Relaxed structures from a DFT study of a free-standing (001) film of 6 cation layers cut from polar orthorhombic (Pca21) HfO2; polar axis c, 1×2 cell, with 2 × (OH⁻ added on the positive face and H⁺ added on the negative face), doped with 1 La for Hf and 1 F for O per 52 Å² cell

They can include metastable forms, forms that only their symmetry keeps from distorting, and reference structures, such as a clean host or a free molecule. Many lattices were held, and may come from another functional. Learned potentials proposed many of the starting structures, and made any amorphous part.

A film (1 F, 4 H, 23 Hf, 1 La and 49 O atoms), relaxed in r2SCAN+rVV10:
78
Lattice="5.0147 0 0 0 10.4495 0 0 0 30.6" pbc="T T F"
H 1.491 1.921 7.019
O 2.114 1.287 7.405
H 3.429 4.76 7.407
O 2.667 4.141 7.455
O 4.626 5.975 8.083
O 0.571 8.592 8.16
O 0.26 3.208 8.297
O 4.339 0.596 8.685
Hf 3.494 2.443 8.699
Hf 1.16 4.896 8.751
Hf 1.151 10.4 8.787
Hf 4.016 7.68 8.899
O 2.337 6.497 9.741
O 2.743 9.147 9.762
O 2.145 1.329 10.004
O 2.658 3.861 9.989
O 0.388 4.624 10.679
O 4.673 7.19 10.681
O 0.445 9.792 10.727
O 4.48 2.098 10.803
Hf 3.677 0.251 11.115
Hf 3.597 5.353 11.208
Hf 1.479 8.046 11.153
Hf 1.289 2.787 11.292
O 2.31 6.588 12.388
O 2.799 9.191 12.372
O 2.283 1.338 12.475
O 2.706 3.983 12.482
O 4.629 0.637 13.097
O 4.607 5.86 13.091
O 0.477 8.454 13.088
O 0.412 3.27 13.179
Hf 3.677 2.401 13.711
Hf 1.336 5.062 13.74
Hf 3.728 7.667 13.687
Hf 1.362 10.253 13.682
O 2.322 6.479 14.94
O 2.306 1.225 14.98
O 2.741 3.845 14.963
O 2.76 9.078 14.951
O 4.641 1.94 15.588
O 0.422 4.566 15.62
O 4.664 7.162 15.555
O 0.41 9.774 15.564
Hf 3.704 0.169 16.22
Hf 1.377 2.768 16.217
Hf 3.675 5.391 16.198
Hf 1.365 8.02 16.204
O 2.729 3.98 17.449
O 2.34 1.366 17.502
O 2.3 6.597 17.465
O 2.755 9.209 17.513
O 4.702 0.669 18.071
O 0.396 3.284 18.089
O 4.615 5.9 18.066
O 0.404 8.495 18.075
Hf 3.715 2.393 18.743
Hf 1.326 5.058 18.656
Hf 3.686 7.67 18.741
Hf 1.402 10.276 18.774
O 2.715 3.891 19.884
O 2.246 6.419 19.976
O 2.287 1.297 20.064
O 2.731 8.995 20.111
O 0.407 9.7 20.488
O 4.663 2.008 20.608
O 4.627 7.066 20.565
O 0.326 4.543 20.675
Hf 1.262 7.939 21.139
Hf 1.437 2.862 21.182
Hf 3.515 5.283 21.193
La 3.848 0.203 21.654
O 2.64 3.991 22.421
O 2.597 6.879 22.457
O 1.424 1.37 22.698
F 0.527 8.68 22.876
H 2.358 6.71 23.371
H 1.554 1.73 23.581

A film (1 F, 4 H, 23 Hf, 1 La and 49 O atoms), relaxed in r2SCAN+rVV10:
78
Lattice="5.0147 0 0 0 10.4495 0 0 0 30.7" pbc="T T F"
H 1.458 1.925 6.988
O 2.079 1.292 7.378
O 2.629 4.148 7.429
H 3.391 4.766 7.383
O 4.587 5.98 8.058
O 0.53 8.6 8.132
O 0.223 3.215 8.271
O 4.301 0.604 8.665
Hf 3.457 2.451 8.674
Hf 1.122 4.902 8.727
Hf 1.114 10.407 8.761
Hf 3.977 7.686 8.873
O 2.298 6.504 9.718
O 2.704 9.154 9.734
O 2.107 1.337 9.977
O 2.62 3.868 9.964
O 0.35 4.631 10.655
O 4.635 7.197 10.655
O 0.408 9.799 10.703
O 4.442 2.107 10.779
Hf 3.639 0.258 11.088
Hf 1.441 8.052 11.127
Hf 3.56 5.361 11.183
Hf 1.252 2.793 11.267
O 2.761 9.198 12.343
O 2.247 1.344 12.445
O 2.272 6.595 12.367
O 2.67 3.988 12.457
O 4.59 0.646 13.073
O 4.569 5.867 13.062
O 0.436 8.46 13.059
O 0.379 3.273 13.159
Hf 3.638 2.409 13.686
Hf 1.301 5.071 13.715
Hf 3.689 7.673 13.661
Hf 1.321 10.259 13.652
O 2.268 1.229 14.94
O 2.708 3.858 14.938
O 2.279 6.486 14.933
O 2.714 9.082 14.918
O 4.621 7.173 15.524
O 0.369 9.782 15.539
O 4.594 1.944 15.584
O 0.375 4.573 15.574
Hf 3.648 0.162 16.188
Hf 1.337 2.784 16.175
Hf 3.651 5.409 16.183
Hf 1.321 8.024 16.187
O 2.289 1.373 17.444
O 2.707 3.991 17.429
O 2.258 6.607 17.488
O 2.687 9.21 17.463
O 0.389 3.292 18.039
O 4.607 5.901 18.027
O 0.324 8.524 18.034
O 4.625 0.67 18.091
Hf 3.686 2.449 18.636
Hf 1.316 5.078 18.697
Hf 3.632 7.66 18.747
Hf 1.335 10.246 18.723
O 2.302 1.293 19.941
O 2.741 3.828 19.87
O 2.766 9.142 20.04
O 2.267 6.379 20.102
O 4.602 7.08 20.448
O 0.342 4.456 20.522
O 0.387 9.824 20.549
O 4.673 1.952 20.711
Hf 3.678 0.22 21.102
Hf 1.513 2.851 21.171
Hf 3.662 5.277 21.185
La 1.108 7.958 21.642
O 2.478 4.145 22.379
O 2.271 1.254 22.464
F 3.876 9.415 22.695
O 4.417 6.3 22.856
H 2.517 1.481 23.364
H 4.331 5.873 23.712

A film (1 F, 4 H, 23 Hf, 1 La and 49 O atoms), relaxed in r2SCAN+rVV10:
78
Lattice="5.0147 0 0 0 10.4495 0 0 0 30.5" pbc="T T F"
H 1.482 1.924 7.023
O 2.102 1.292 7.415
H 3.413 4.767 7.421
O 2.651 4.148 7.468
O 4.61 5.982 8.097
O 0.551 8.602 8.17
O 0.245 3.215 8.313
O 4.323 0.606 8.708
Hf 3.478 2.453 8.713
Hf 1.144 4.904 8.766
Hf 1.136 10.408 8.8
Hf 3.999 7.688 8.912
O 2.32 6.506 9.755
O 2.726 9.155 9.77
O 2.129 1.34 10.014
O 2.643 3.871 10.002
O 0.373 4.633 10.694
O 4.656 7.2 10.694
O 0.431 9.801 10.742
O 4.464 2.109 10.823
Hf 3.662 0.26 11.125
Hf 3.583 5.363 11.222
Hf 1.464 8.054 11.166
Hf 1.274 2.795 11.307
O 2.295 6.596 12.405
O 2.785 9.198 12.379
O 2.269 1.344 12.48
O 2.692 3.991 12.495
O 4.613 0.645 13.114
O 4.593 5.867 13.101
O 0.461 8.461 13.098
O 0.404 3.276 13.2
Hf 3.66 2.411 13.721
Hf 3.716 7.673 13.7
Hf 1.346 10.26 13.691
Hf 1.323 5.074 13.755
O 2.291 1.234 14.972
O 2.732 3.862 14.977
O 2.308 6.487 14.966
O 2.743 9.083 14.954
O 4.618 1.949 15.614
O 0.402 4.58 15.626
O 4.652 7.171 15.565
O 0.403 9.783 15.586
Hf 3.676 0.162 16.219
Hf 1.358 2.786 16.211
Hf 3.669 5.414 16.223
Hf 1.358 8.02 16.229
O 2.314 1.374 17.466
O 2.73 3.99 17.466
O 2.292 6.603 17.515
O 2.734 9.199 17.507
O 4.653 0.681 18.098
O 0.413 3.291 18.097
O 4.62 5.9 18.094
O 0.368 8.505 18.083
Hf 3.7 2.447 18.67
Hf 1.329 5.08 18.728
Hf 1.36 10.253 18.732
Hf 3.681 7.651 18.822
O 2.731 3.845 19.902
O 2.327 1.296 19.954
O 2.276 6.396 20.062
O 2.8 9.15 20.087
O 0.412 9.847 20.513
O 4.599 7.079 20.616
O 4.671 1.971 20.705
O 0.364 4.502 20.67
Hf 3.733 0.232 21.128
Hf 1.519 2.819 21.2
Hf 3.578 5.273 21.213
La 1.27 8.021 21.644
O 2.575 3.97 22.434
O 2.213 1.145 22.456
O 3.059 6.558 22.822
F 4.075 9.529 22.754
H 2.429 1.337 23.373
H 2.724 5.931 23.477

A film (1 F, 4 H, 23 Hf, 1 La and 49 O atoms), relaxed in r2SCAN+rVV10:
78
Lattice="5.0147 0 0 0 10.4495 0 0 0 30" pbc="T T F"
H 1.476 1.895 6.995
O 2.101 1.259 7.375
O 2.658 4.104 7.414
H 3.42 4.722 7.363
O 4.621 5.943 8.036
O 0.557 8.569 8.117
O 0.248 3.171 8.257
O 4.324 0.566 8.659
Hf 3.482 2.411 8.665
Hf 1.152 4.861 8.709
Hf 4.002 7.646 8.85
Hf 1.137 10.372 8.755
O 2.33 6.463 9.689
O 2.733 9.116 9.734
O 2.648 3.825 9.95
O 2.135 1.297 9.981
O 0.38 4.582 10.629
O 4.67 7.159 10.624
O 0.434 9.771 10.688
O 4.467 2.062 10.792
Hf 3.663 0.215 11.086
Hf 1.467 8.021 11.117
Hf 3.594 5.321 11.157
Hf 1.277 2.757 11.264
O 2.315 6.558 12.337
O 2.701 3.951 12.443
O 2.79 9.17 12.356
O 2.264 1.304 12.461
O 4.619 5.824 13
O 0.468 8.449 13.004
O 4.615 0.602 13.096
O 0.399 3.233 13.158
Hf 3.731 7.615 13.628
Hf 3.658 2.371 13.672
Hf 1.355 5.049 13.708
Hf 1.334 10.217 13.652
O 2.744 3.728 14.919
O 2.285 6.545 14.914
O 2.263 1.166 14.994
O 2.746 9.054 14.989
O 4.774 7.161 15.318
O 0.565 4.513 15.521
O 0.345 9.738 15.544
O 4.552 1.888 15.678
Hf 1.339 2.751 16.137
Hf 1.338 7.99 16.135
Hf 3.628 0.095 16.226
La 3.746 5.361 16.402
O 2.144 1.334 17.567
O 2.483 3.826 17.591
F 4.712 8.119 17.614
O 2.323 9.2 17.706
O 1.986 6.592 17.797
O 0.135 3.538 18.022
O 4.561 0.57 18.065
Hf 3.608 2.4 18.596
Hf 1.247 0.1 19.045
Hf 1.269 4.967 19.009
Hf 3.274 7.775 19.064
O 4.492 6.024 19.241
O 2.779 3.773 19.965
O 2.69 1.265 20.083
O 4.805 8.878 20.107
O 2.296 9.196 20.273
O 2.245 6.499 20.488
O 0.207 1.205 20.639
O 0.415 4.067 20.81
Hf 3.812 5.206 21.278
Hf 1.775 2.645 21.397
Hf 3.799 10.264 21.442
Hf 1.055 8.073 21.655
O 4.812 6.648 22.209
O 2.832 3.953 22.468
O 2.441 0.997 22.614
O 2.805 8.595 22.643
O 0.27 9.638 22.578
H 1.752 0.404 22.984
H 3.469 7.991 23.005

A film (1 F, 4 H, 23 Hf, 1 La and 49 O atoms), relaxed in r2SCAN+rVV10:
78
Lattice="5.0147 0 0 0 10.4495 0 0 0 30.7" pbc="T T F"
H 1.514 1.987 7.015
O 2.143 1.348 7.386
O 2.7 4.195 7.441
H 3.462 4.814 7.395
O 4.656 6.025 8.064
O 0.598 8.646 8.153
O 0.286 3.26 8.255
O 4.369 0.654 8.667
Hf 3.526 2.497 8.678
Hf 1.186 4.942 8.731
Hf 1.183 0.01 8.767
Hf 4.039 7.73 8.878
O 2.363 6.547 9.712
O 2.774 9.206 9.727
O 2.179 1.385 9.989
O 2.685 3.904 9.979
O 0.417 4.667 10.652
O 4.69 7.245 10.667
O 0.48 9.857 10.706
O 4.528 2.153 10.789
Hf 3.711 0.315 11.095
Hf 1.505 8.109 11.115
Hf 3.626 5.39 11.178
Hf 1.326 2.836 11.3
O 2.844 9.242 12.32
O 2.326 6.629 12.355
O 2.343 1.393 12.455
O 2.739 4.039 12.488
O 4.645 5.886 13.031
O 0.513 8.522 13.034
O 4.667 0.701 13.129
O 0.45 3.34 13.197
Hf 3.774 7.699 13.578
Hf 3.702 2.466 13.748
Hf 1.37 5.126 13.726
Hf 1.415 10.318 13.667
O 2.236 1.416 14.944
O 2.382 6.514 14.928
O 2.793 8.974 14.867
O 2.792 3.972 14.999
O 4.749 7.162 15.416
O 0.675 9.843 15.549
O 4.653 2.135 15.627
O 0.481 4.7 15.695
Hf 1.377 8.03 16.1
Hf 1.379 2.856 16.212
Hf 3.704 5.494 16.198
La 3.702 0.106 16.383
O 2.76 4.118 17.515
O 2.275 6.695 17.478
F 4.801 8.537 17.558
O 2.217 1.579 17.732
O 2.308 9.18 18.048
O 0.331 3.493 18.124
O 4.578 6.117 18.231
O 4.728 0.924 18.419
Hf 1.319 5.208 18.591
Hf 3.653 2.634 18.767
Hf 3.538 7.745 19.059
Hf 1.347 0.147 19.2
O 2.397 3.92 20.017
O 4.945 9.122 19.98
O 2.1 6.484 20.063
O 2.744 1.378 20.246
O 2.441 9.136 20.684
O 4.487 6.776 20.888
O 0.375 1.053 21.036
O 4.883 3.871 21.044
Hf 3.317 5.177 21.371
Hf 1.519 2.689 21.454
Hf 0.962 7.936 21.472
Hf 3.878 10.345 21.535
O 2.41 3.968 22.669
O 2.203 6.692 22.652
O 4.93 9.105 22.666
O 2.681 1.129 22.76
H 1.985 6.324 23.512
H 2.826 1.345 23.685

A film (1 F, 4 H, 23 Hf, 1 La and 49 O atoms), relaxed in r2SCAN+rVV10:
78
Lattice="5.0147 0 0 0 10.4495 0 0 0 30.4" pbc="T T F"
H 1.517 2.079 7.021
O 2.163 1.404 7.296
H 3.599 4.765 7.278
O 2.829 4.167 7.385
F 1.314 8.8 7.601
O 4.939 6.039 7.774
O 0.377 3.174 8.147
O 4.386 0.451 8.222
La 3.954 7.932 8.427
Hf 3.635 2.408 8.565
Hf 1.263 4.902 8.632
Hf 1.238 0.094 8.691
O 2.319 6.484 9.661
O 2.606 9.238 9.824
O 2.265 1.33 9.913
O 2.759 3.818 9.899
O 0.263 9.633 10.357
O 4.651 1.911 10.509
O 0.4 4.557 10.531
O 4.684 7.127 10.535
Hf 3.657 0.187 11.088
Hf 3.645 5.409 11.065
Hf 1.411 7.993 11.073
Hf 1.343 2.805 11.166
O 2.311 6.569 12.317
O 2.301 1.348 12.389
O 2.734 3.984 12.396
O 2.754 9.183 12.36
O 4.661 0.646 12.962
O 0.405 3.266 13.039
O 4.64 5.865 12.977
O 0.428 8.491 12.96
Hf 3.679 2.417 13.629
Hf 1.35 5.044 13.635
Hf 3.719 7.637 13.592
Hf 1.365 10.252 13.626
O 2.322 1.216 14.895
O 2.738 3.832 14.905
O 2.338 6.441 14.864
O 2.774 9.051 14.914
O 4.691 7.117 15.427
O 4.659 1.913 15.468
O 0.408 4.55 15.548
O 0.418 9.763 15.471
Hf 3.702 0.15 16.13
Hf 1.36 2.765 16.136
Hf 1.367 7.972 16.111
Hf 3.676 5.403 16.151
O 2.333 1.365 17.395
O 2.733 3.973 17.411
O 2.322 6.606 17.408
O 2.768 9.214 17.537
O 0.365 8.45 17.841
O 4.707 0.727 17.912
O 0.375 3.279 18.02
O 4.614 5.946 18.058
Hf 3.682 2.393 18.632
Hf 1.316 5.069 18.613
Hf 1.316 10.227 18.621
Hf 3.713 7.709 18.799
O 2.296 1.207 19.908
O 2.653 3.797 19.86
O 2.235 6.374 19.91
O 4.918 9.463 19.95
O 2.428 9.075 20.272
O 4.7 1.738 20.644
O 0.201 4.387 20.624
O 4.55 7.002 20.661
Hf 1.45 2.772 21.146
Hf 3.721 0.075 21.201
Hf 3.409 5.265 21.155
Hf 0.917 8.186 21.358
O 2.259 1.126 22.429
O 2.477 3.997 22.382
O 2.21 6.896 22.452
O 4.841 9.408 22.472
H 2.325 1.256 23.379
H 2.092 6.638 23.371

A film (1 F, 4 H, 23 Hf, 1 La and 49 O atoms), relaxed in r2SCAN+rVV10:
78
Lattice="5.0147 0 0 0 10.4495 0 0 0 30.3" pbc="T T F"
H 1.475 2.096 6.998
H 3.574 4.642 7.073
O 2.121 1.412 7.248
O 2.77 4.144 7.275
F 4.974 5.991 7.557
O 1.189 8.693 7.738
O 0.304 3.254 8.035
O 4.338 0.415 8.189
La 3.901 8.101 8.27
Hf 3.621 2.346 8.507
Hf 1.224 -0.001 8.594
Hf 1.326 4.871 8.615
O 2.35 6.455 9.554
O 2.733 3.821 9.793
O 2.687 9.236 9.818
O 2.264 1.319 9.858
O 4.731 7.107 10.309
O 4.633 1.952 10.439
O 0.399 4.55 10.442
O 0.321 9.715 10.398
Hf 3.66 0.209 11.046
Hf 3.658 5.446 10.978
Hf 1.4 8.018 10.96
Hf 1.342 2.779 11.101
O 2.321 6.6 12.213
O 2.301 1.368 12.34
O 2.734 4.006 12.3
O 2.752 9.202 12.314
O 4.659 0.677 12.921
O 4.652 5.904 12.854
O 0.419 8.496 12.872
O 0.404 3.286 12.965
Hf 1.351 5.065 13.54
Hf 3.708 7.666 13.518
Hf 3.677 2.442 13.566
Hf 1.358 10.258 13.555
O 2.31 1.234 14.828
O 2.731 3.858 14.822
O 2.335 6.457 14.775
O 2.764 9.067 14.853
O 4.687 7.131 15.345
O 4.644 1.941 15.41
O 0.405 9.776 15.396
O 0.399 4.57 15.453
Hf 1.358 7.987 16.038
Hf 3.694 0.17 16.06
Hf 1.355 2.787 16.058
Hf 3.672 5.422 16.071
O 2.325 1.386 17.324
O 2.727 3.993 17.33
O 2.318 6.623 17.327
O 2.763 9.234 17.468
O 4.702 0.745 17.841
O 0.361 8.469 17.767
O 0.369 3.302 17.939
O 4.611 5.966 17.978
Hf 1.312 5.088 18.537
Hf 1.313 10.248 18.55
Hf 3.679 2.412 18.554
Hf 3.711 7.729 18.725
O 2.294 1.227 19.834
O 2.652 3.816 19.782
O 2.237 6.394 19.829
O 4.914 9.481 19.876
O 2.425 9.095 20.201
O 0.201 4.407 20.543
O 4.699 1.758 20.568
O 4.549 7.021 20.585
Hf 3.718 0.096 21.127
Hf 1.45 2.791 21.07
Hf 3.409 5.284 21.076
Hf 0.914 8.207 21.286
O 2.477 4.016 22.304
O 2.256 1.147 22.355
O 2.207 6.912 22.374
O 4.838 9.429 22.399
H 2.332 1.288 23.302
H 2.091 6.651 23.292

A film (1 F, 4 H, 23 Hf, 1 La and 49 O atoms), relaxed in r2SCAN+rVV10:
78
Lattice="5.0147 0 0 0 10.4495 0 0 0 30.3" pbc="T T F"
H 3.573 4.956 7.003
H 1.411 2.269 7.186
O 2.725 5.367 7.204
O 2.11 1.609 7.369
F 0.206 6.26 7.466
O 1.517 8.791 7.537
O 0.149 3.453 7.851
O 4.41 0.374 8.1
La 3.6 7.89 8.095
Hf 3.765 2.229 8.56
Hf 1.293 4.984 8.576
Hf 1.287 10.39 8.589
O 2.719 3.804 9.594
O 2.275 6.479 9.688
O 2.711 9.16 9.824
O 2.34 1.248 9.882
O 4.719 7.059 10.263
O 4.714 1.874 10.393
O 0.39 4.488 10.433
O 0.355 9.685 10.366
Hf 3.679 5.442 10.962
Hf 1.375 7.973 10.973
Hf 3.681 0.112 11.059
Hf 1.407 2.759 11.053
O 2.767 3.957 12.229
O 2.326 1.336 12.335
O 2.331 6.561 12.252
O 2.751 9.161 12.329
O 4.669 5.871 12.842
O 4.676 0.634 12.913
O 0.431 3.242 12.927
O 0.407 8.47 12.873
Hf 3.708 2.401 13.547
Hf 1.37 5.021 13.513
Hf 3.71 7.622 13.53
Hf 1.373 10.228 13.557
O 2.331 1.196 14.824
O 2.746 3.819 14.788
O 2.34 6.408 14.786
O 2.773 9.026 14.859
O 4.696 7.09 15.349
O 4.664 1.897 15.395
O 0.407 4.523 15.425
O 0.419 9.736 15.398
Hf 1.372 2.749 16.04
Hf 1.369 7.944 16.041
Hf 3.707 0.13 16.057
Hf 3.687 5.378 16.063
O 2.337 1.348 17.318
O 2.737 3.951 17.313
O 2.333 6.583 17.33
O 2.776 9.193 17.468
O 4.714 0.704 17.838
O 0.373 8.427 17.769
O 0.378 3.264 17.922
O 4.625 5.923 17.972
Hf 3.693 2.372 18.546
Hf 1.324 5.046 18.531
Hf 1.326 10.208 18.547
Hf 3.721 7.686 18.721
O 2.308 1.186 19.829
O 2.664 3.775 19.771
O 2.248 6.35 19.828
O 4.929 9.443 19.875
O 2.438 9.054 20.199
O 0.214 4.364 20.531
O 4.711 1.718 20.564
O 4.562 6.979 20.581
Hf 3.731 0.054 21.124
Hf 1.463 2.748 21.062
Hf 3.423 5.241 21.069
Hf 0.926 8.166 21.283
O 2.266 1.105 22.35
O 2.491 3.973 22.296
O 2.218 6.871 22.37
O 4.849 9.386 22.397
H 2.341 1.248 23.297
H 2.109 6.617 23.291
